Relaxed structures: Fm-3m MnS(100) on I-42d CuGaS2(110)

3 cells of MnS(100) on 2 of CuGaS2(110), with [01-1] along [1-10]; the film is strained by +3.3% and −4.3% in the plane and +0.4% along its normal. The learned potential PET-MAD placed the film on the substrate, for up to three pairs of terminations. DFT then relaxed up to 6 Å on each side of the interface, with the rest of the substrate held and the rest of the film rigid, and the same atoms of each slab alone.

The interface (24 Cu, 24 Ga, 42 Mn and 90 S atoms), relaxed in r2SCAN+rVV10:
180
Lattice="4.3727 6.0972 0 -8.5019 6.0972 0 0 0 53.76" pbc="T T F"
S -3.189 2.337 7.327
S -5.254 8.434 7.327
S -7.486 5.406 7.651
S -1.048 5.406 7.651
Cu -1.369 3.237 8.18
Ga -5.573 6.471 8.172
Ga 0.864 6.471 8.172
Cu -3.434 9.334 8.18
Cu -6.149 8.968 9.348
Cu 0.289 8.968 9.348
S -4.242 5.25 9.526
S 2.195 5.25 9.526
Ga -2.126 6.092 9.524
Ga 4.312 6.092 9.524
S 0.088 2.283 9.559
S -1.976 8.38 9.559
S -3.174 2.287 11.393
Ga -1.013 3.061 11.403
S -7.455 5.346 11.41
S -1.018 5.346 11.41
Cu -5.294 6.093 11.388
Cu 1.143 6.093 11.388
S -5.239 8.384 11.393
Ga -3.078 9.158 11.403
Cu 0 0 13.279
S 0.029 2.285 13.28
Ga -4.251 3.049 13.279
Ga 2.186 3.049 13.279
S -4.22 5.337 13.277
S 2.218 5.337 13.277
Cu -2.065 6.097 13.279
S -2.035 8.382 13.28
S -3.187 2.288 15.156
Cu -1.032 3.049 15.154
S -1.003 5.334 15.153
Ga -5.283 6.097 15.154
Ga 1.154 6.097 15.154
S -5.252 8.385 15.156
Cu -3.097 9.146 15.154
S -3.067 11.431 15.153
Ga 0 0 17.03
S 0.031 2.288 17.029
Cu -4.251 3.049 17.03
Cu 2.186 3.049 17.03
S -4.221 5.334 17.032
S 2.216 5.334 17.032
Ga -2.065 6.097 17.03
S -2.033 8.385 17.029
Ga -1.032 3.049 18.906
S -7.438 5.337 18.908
S -1.001 5.337 18.908
Cu -5.283 6.097 18.906
Cu 1.154 6.097 18.906
S -5.254 8.382 18.904
S 1.183 8.382 18.904
Ga -3.097 9.146 18.906
Cu 0 0 20.782
S 0.029 2.285 20.784
Ga -4.251 3.049 20.782
Ga 2.186 3.049 20.782
S -4.22 5.337 20.78
S 2.218 5.337 20.78
Cu -2.065 6.097 20.782
S -2.035 8.382 20.784
S -3.187 2.288 22.659
Cu -1.032 3.049 22.658
S -1.003 5.334 22.656
Ga -5.283 6.097 22.658
Ga 1.154 6.097 22.658
S -5.252 8.385 22.659
Cu -3.097 9.146 22.658
S -3.067 11.431 22.656
Ga -0.036 0.032 24.515
Cu 2.1 3.111 24.461
S -4.148 5.258 24.471
S -1.947 8.343 24.471
S -0.03 2.319 24.559
S 2.174 5.381 24.565
Ga -2.01 6.056 24.584
Cu 0.22 9.067 24.655
Cu -5.297 6.115 26.184
S -5.234 8.363 26.225
Ga -3.132 9.177 26.209
S -7.405 5.334 26.318
Ga -1.016 3.03 26.521
S -0.979 5.327 26.549
Cu 1.173 6.089 26.536
S 1.187 8.374 26.632
S -2.163 8.468 28.137
Ga -6.145 9.141 28.146
S 0.256 2.144 28.216
Ga -4.472 3.337 28.242
S -4.409 5.541 28.167
Cu -2.256 6.19 28.217
S 2.394 5.258 28.273
Cu -3.946 12.043 28.344
S -5.33 8.446 30.281
S -7.462 5.374 30.527
Mn -4.979 5.909 30.535
Mn -2.809 8.935 30.573
S -0.148 9.309 30.649
Mn 2.828 4.99 30.69
Mn 0.571 1.808 30.756
S -2.38 6.353 30.76
S -1.86 1.373 30.911
S 0.353 4.352 30.936
Mn -2.07 3.859 30.995
Mn 0.059 6.779 30.984
Mn -7.469 5.393 33.219
S -4.965 5.908 33.216
S -2.787 8.956 33.219
S 0.759 1.815 33.344
S 2.932 4.846 33.323
Mn -2.45 6.417 33.301
Mn -1.786 1.316 33.362
Mn -4.647 3.375 33.38
S -2.161 3.876 33.449
Mn 0.403 4.368 33.376
S 0.051 6.948 33.447
Mn -5.277 8.436 33.415
S -1.794 1.331 35.927
Mn 0.716 1.839 35.927
S -4.628 3.363 35.927
Mn -2.118 3.871 35.927
S 0.392 4.379 35.927
Mn 2.903 4.888 35.927
S -7.462 5.396 35.927
Mn -4.952 5.904 35.927
S -2.442 6.412 35.927
Mn 0.069 6.92 35.927
S -5.275 8.444 35.927
Mn -2.765 8.952 35.927
Mn -1.784 1.344 38.51
S 0.726 1.852 38.51
Mn -4.618 3.376 38.51
S -2.108 3.884 38.51
Mn 0.402 4.393 38.51
S 2.912 4.901 38.51
Mn -7.452 5.409 38.51
S -4.942 5.917 38.51
Mn -2.432 6.425 38.51
S 0.078 6.933 38.51
Mn -5.266 8.457 38.51
S -2.756 8.965 38.51
S -1.775 1.357 41.093
Mn 0.735 1.865 41.093
S -4.609 3.389 41.093
Mn -2.099 3.897 41.093
S 0.411 4.406 41.093
Mn 2.921 4.914 41.093
S -7.443 5.422 41.093
Mn -4.933 5.93 41.093
S -2.423 6.438 41.093
Mn 0.087 6.946 41.093
S -5.257 8.47 41.093
Mn -2.747 8.979 41.093
S 0.735 1.863 43.669
S -2.099 3.896 43.669
S 2.921 4.912 43.672
S -4.933 5.928 43.669
S 0.087 6.944 43.672
S -2.747 8.977 43.672
Mn -1.777 1.355 43.757
Mn -4.611 3.388 43.757
Mn 0.409 4.403 43.756
Mn -7.445 5.42 43.757
Mn -2.425 6.435 43.756
Mn -5.259 8.468 43.756
Mn 0.732 1.864 46.189
Mn -2.102 3.897 46.189
Mn 2.918 4.913 46.192
Mn -4.936 5.929 46.189
Mn 0.084 6.945 46.192
Mn -2.75 8.978 46.192
S -1.776 1.356 46.379
S -4.61 3.388 46.379
S 0.412 4.406 46.379
S -7.444 5.42 46.379
S -2.422 6.438 46.379
S -5.256 8.471 46.379

The strained slab of Fm-3m MnS(100) alone (42 Mn and 42 S atoms), relaxed in r2SCAN+rVV10:
84
Lattice="4.3727 6.0972 0 -8.5019 6.0972 0 0 0 28.8" pbc="T T F"
S -1.811 1.311 6.566
S -4.645 3.344 6.567
S 0.375 4.36 6.566
S -7.479 5.376 6.566
S -2.458 6.392 6.566
S -5.293 8.425 6.566
Mn 0.683 1.797 6.774
Mn -2.151 3.83 6.774
Mn 2.869 4.846 6.774
Mn -4.985 5.862 6.774
Mn 0.035 6.878 6.774
Mn -2.799 8.911 6.774
Mn -1.788 1.345 9.153
Mn -4.622 3.377 9.153
Mn 0.399 4.393 9.153
Mn -7.455 5.409 9.153
Mn -2.435 6.426 9.153
Mn -5.269 8.458 9.153
S 0.715 1.842 9.251
S -2.119 3.874 9.251
S 2.902 4.891 9.251
S -4.953 5.907 9.251
S 0.068 6.923 9.251
S -2.766 8.955 9.251
S -1.805 1.318 11.818
Mn 0.705 1.826 11.818
S -4.639 3.351 11.818
Mn -2.129 3.859 11.818
S 0.381 4.367 11.818
Mn 2.891 4.875 11.818
S -7.473 5.383 11.818
Mn -4.963 5.891 11.818
S -2.453 6.399 11.818
Mn 0.057 6.907 11.818
S -5.287 8.432 11.818
Mn -2.777 8.94 11.818
Mn -1.796 1.331 14.401
S 0.714 1.839 14.401
Mn -4.63 3.364 14.401
S -2.12 3.872 14.401
Mn 0.39 4.38 14.401
S 2.901 4.888 14.401
Mn -7.464 5.396 14.401
S -4.954 5.904 14.401
Mn -2.444 6.412 14.401
S 0.067 6.92 14.401
Mn -5.278 8.445 14.401
S -2.767 8.953 14.401
S -1.787 1.344 16.984
Mn 0.724 1.852 16.984
S -4.621 3.377 16.984
Mn -2.11 3.885 16.984
S 0.4 4.393 16.984
Mn 2.91 4.901 16.984
S -7.455 5.409 16.984
Mn -4.944 5.917 16.984
S -2.434 6.425 16.984
Mn 0.076 6.933 16.984
S -5.268 8.458 16.984
Mn -2.758 8.966 16.984
Mn -1.788 1.343 19.648
S 0.723 1.851 19.56
Mn -4.622 3.375 19.648
S -2.111 3.883 19.56
Mn 0.397 4.39 19.647
S 2.91 4.899 19.562
Mn -7.456 5.408 19.648
S -4.945 5.915 19.56
Mn -2.436 6.423 19.647
S 0.076 6.932 19.562
Mn -5.27 8.455 19.647
S -2.758 8.964 19.562
Mn 0.721 1.852 22.079
Mn -2.113 3.884 22.079
Mn 2.907 4.9 22.082
Mn -4.947 5.917 22.079
Mn 0.073 6.933 22.082
Mn -2.761 8.965 22.082
S -1.787 1.343 22.27
S -4.621 3.376 22.27
S 0.4 4.393 22.269
S -7.455 5.408 22.27
S -2.433 6.426 22.269
S -5.268 8.458 22.269
